Relaxed structures: Fm-3m LiBr(100) on P-4m2 InGaP2(112) [zincblende (110)]

6 cells of LiBr(100) on 2 of InGaP2(112), with [001] along [1-10]; the film is strained by +3.6% and −1.7% in the plane and −0.2% along its normal. The learned potential PET-MAD placed the film on the substrate, for up to three pairs of terminations. DFT then relaxed up to 6 Å on each side of the interface, with the rest of the substrate held and the rest of the film rigid, and the same atoms of each slab alone.

The interface (42 Br, 22 Ga, 22 In, 42 Li and 44 P atoms), relaxed in r2SCAN+rVV10:
172
Lattice="5.6352 0 0 0 16.0437 0 0 0 53.76" pbc="T T F"
P 4.179 1.657 6.928
P 4.179 9.679 6.928
P 3.953 5.893 7.084
P 3.953 13.915 7.084
In 5.257 3.819 7.592
In 5.257 11.841 7.592
Ga 5.234 7.747 7.657
Ga 5.234 15.769 7.657
In 2.818 1.778 9.105
P 1.402 7.706 9.148
In 2.818 9.8 9.105
P 1.402 15.728 9.148
Ga 2.808 5.791 9.181
Ga 2.808 13.812 9.181
P 1.413 3.874 9.325
P 1.413 11.896 9.325
P 4.22 5.732 11.128
P 4.22 13.754 11.128
Ga 5.616 3.798 11.249
Ga 5.616 11.82 11.249
P 4.183 1.892 11.278
In 5.619 7.838 11.253
P 4.183 9.914 11.278
In 5.619 15.859 11.253
P 1.409 3.742 13.143
P 1.409 11.764 13.143
Ga 2.818 1.822 13.228
In 2.818 5.833 13.228
Ga 2.818 9.844 13.228
In 2.818 13.855 13.228
P 1.409 7.925 13.313
P 1.409 15.946 13.313
P 4.226 1.762 15.149
P 4.226 9.784 15.149
In 0 3.854 15.234
Ga 0 7.865 15.234
In 0 11.876 15.234
Ga 0 15.887 15.234
P 4.226 5.945 15.319
P 4.226 13.967 15.319
In 2.818 1.875 17.239
Ga 2.818 5.886 17.239
P 1.409 7.805 17.154
In 2.818 9.896 17.239
Ga 2.818 13.907 17.239
P 1.409 15.827 17.154
P 1.409 3.966 17.324
P 1.409 11.988 17.324
Ga 0 3.906 19.244
P 4.226 5.826 19.159
In 0 7.917 19.244
Ga 0 11.928 19.244
P 4.226 13.848 19.159
In 0 15.939 19.244
P 4.226 1.987 19.329
P 4.226 10.009 19.329
Ga 2.818 1.927 21.25
P 1.409 3.846 21.165
In 2.818 5.938 21.25
Ga 2.818 9.949 21.25
P 1.409 11.868 21.165
In 2.818 13.96 21.25
P 1.409 0.007 21.334
P 1.409 8.029 21.334
P 4.203 1.852 23.169
In 5.62 3.938 23.232
Ga 5.627 7.977 23.246
P 4.176 9.873 23.224
In 5.62 11.946 23.235
Ga 0.001 15.995 23.247
P 4.242 14.065 23.321
P 4.224 6.05 23.354
P 1.409 7.886 25.192
P 1.414 15.912 25.174
In 2.865 1.931 25.333
P 1.45 4.043 25.304
Ga 2.822 5.971 25.303
P 1.433 12.109 25.322
Ga 2.851 14.039 25.256
In 2.808 9.991 25.407
Ga 5.284 3.987 26.766
Ga 5.258 12.085 26.788
In 5.258 7.926 26.957
In 5.409 15.946 27.088
P 3.942 13.907 27.332
P 3.984 5.816 27.38
P 4.204 2.082 27.464
P 4.233 10.138 27.541
Br 1.063 15.746 29.751
Li 3.924 10.339 30.305
Br 1.143 4.977 30.374
Li 3.912 5.026 30.429
Br 1.202 10.342 30.442
Br 4.024 7.686 30.588
Li 4.152 15.686 30.645
Li 1.276 2.35 30.661
Li 1.346 12.954 30.668
Br 4.026 13.031 30.686
Br 3.962 2.291 30.79
Li 1.309 7.665 30.781
Li 1.156 4.983 33.187
Li 1.185 10.339 33.182
Br 1.175 2.262 33.278
Li 4.017 2.356 33.328
Br 3.996 5.013 33.274
Br 1.198 7.656 33.303
Li 4.039 7.685 33.258
Br 4.014 10.335 33.289
Li 4.042 12.96 33.277
Br 1.202 13.079 33.253
Br 4.011 15.669 33.285
Li 1.213 15.69 33.467
Li 1.195 2.317 35.999
Br 4.013 2.317 35.999
Br 1.195 4.991 35.999
Li 4.013 4.991 35.999
Li 1.195 7.665 35.999
Br 4.013 7.665 35.999
Br 1.195 10.339 35.999
Li 4.013 10.339 35.999
Li 1.195 13.013 35.999
Br 4.013 13.013 35.999
Br 1.195 15.687 35.999
Li 4.013 15.687 35.999
Br 1.195 2.317 38.713
Li 4.013 2.317 38.713
Li 1.195 4.991 38.713
Br 4.013 4.991 38.713
Br 1.195 7.665 38.713
Li 4.013 7.665 38.713
Li 1.195 10.339 38.713
Br 4.013 10.339 38.713
Br 1.195 13.013 38.713
Li 4.013 13.013 38.713
Li 1.195 15.687 38.713
Br 4.013 15.687 38.713
Li 1.195 2.317 41.427
Br 4.013 2.317 41.427
Br 1.195 4.991 41.427
Li 4.013 4.991 41.427
Li 1.195 7.665 41.427
Br 4.013 7.665 41.427
Br 1.195 10.339 41.427
Li 4.013 10.339 41.427
Li 1.195 13.013 41.427
Br 4.013 13.013 41.427
Br 1.195 15.687 41.427
Li 4.013 15.687 41.427
Br 1.195 2.311 44.097
Br 4.012 4.985 44.097
Br 1.195 7.659 44.097
Br 4.012 10.333 44.097
Br 1.195 13.007 44.097
Br 4.012 15.681 44.097
Li 4.03 2.318 44.182
Li 1.213 4.992 44.182
Li 4.03 7.665 44.182
Li 1.213 10.339 44.182
Li 4.03 13.013 44.182
Li 1.213 15.687 44.182
Li 1.199 2.324 46.65
Li 4.016 4.997 46.65
Li 1.199 7.671 46.65
Li 4.016 10.345 46.65
Li 1.199 13.019 46.65
Li 4.016 15.693 46.65
Br 4.017 2.32 46.88
Br 1.199 4.994 46.88
Br 4.017 7.668 46.88
Br 1.199 10.342 46.88
Br 4.017 13.015 46.88
Br 1.199 15.69 46.88

The strained slab of Fm-3m LiBr(100) alone (42 Br and 42 Li atoms), relaxed in r2SCAN+rVV10:
84
Lattice="5.6352 0 0 0 16.0437 0 0 0 30.24" pbc="T T F"
Br 4.029 2.31 6.953
Br 1.211 4.984 6.953
Br 4.029 7.657 6.953
Br 1.211 10.332 6.953
Br 4.029 13.005 6.953
Br 1.211 15.679 6.953
Li 1.209 2.311 7.184
Li 4.026 4.985 7.184
Li 1.209 7.659 7.184
Li 4.026 10.332 7.184
Li 1.209 13.007 7.184
Li 4.026 15.68 7.184
Br 1.211 2.309 9.737
Li 4.027 2.31 9.65
Li 1.21 4.984 9.65
Br 4.028 4.983 9.737
Br 1.211 7.657 9.737
Li 4.027 7.658 9.65
Li 1.21 10.332 9.65
Br 4.028 10.331 9.737
Br 1.211 13.005 9.737
Li 4.027 13.006 9.65
Li 1.21 15.68 9.65
Br 4.028 15.678 9.737
Li 1.208 2.309 12.406
Br 4.026 2.309 12.406
Br 1.208 4.983 12.406
Li 4.026 4.983 12.406
Li 1.208 7.657 12.406
Br 4.026 7.657 12.406
Br 1.208 10.331 12.406
Li 4.026 10.331 12.406
Li 1.208 13.005 12.406
Br 4.026 13.005 12.406
Br 1.208 15.679 12.406
Li 4.026 15.679 12.406
Br 1.208 2.309 15.12
Li 4.026 2.309 15.12
Li 1.208 4.983 15.12
Br 4.026 4.983 15.12
Br 1.208 7.657 15.12
Li 4.026 7.657 15.12
Li 1.208 10.331 15.12
Br 4.026 10.331 15.12
Br 1.208 13.005 15.12
Li 4.026 13.005 15.12
Li 1.208 15.679 15.12
Br 4.026 15.679 15.12
Li 1.208 2.309 17.834
Br 4.026 2.309 17.834
Br 1.208 4.983 17.834
Li 4.026 4.983 17.834
Li 1.208 7.657 17.834
Br 4.026 7.657 17.834
Br 1.208 10.331 17.834
Li 4.026 10.331 17.834
Li 1.208 13.005 17.834
Br 4.026 13.005 17.834
Br 1.208 15.679 17.834
Li 4.026 15.679 17.834
Br 1.208 2.303 20.505
Br 4.026 4.977 20.505
Br 1.208 7.651 20.505
Br 4.026 10.325 20.505
Br 1.208 12.999 20.505
Br 4.026 15.673 20.505
Li 4.044 2.31 20.589
Li 1.226 4.984 20.589
Li 4.044 7.658 20.589
Li 1.226 10.332 20.589
Li 4.044 13.006 20.589
Li 1.226 15.68 20.589
Li 1.212 2.316 23.058
Li 4.03 4.99 23.058
Li 1.212 7.664 23.058
Li 4.03 10.338 23.058
Li 1.212 13.012 23.058
Li 4.03 15.686 23.058
Br 4.03 2.312 23.287
Br 1.212 4.986 23.287
Br 4.03 7.66 23.287
Br 1.212 10.334 23.287
Br 4.03 13.008 23.287
Br 1.212 15.682 23.287
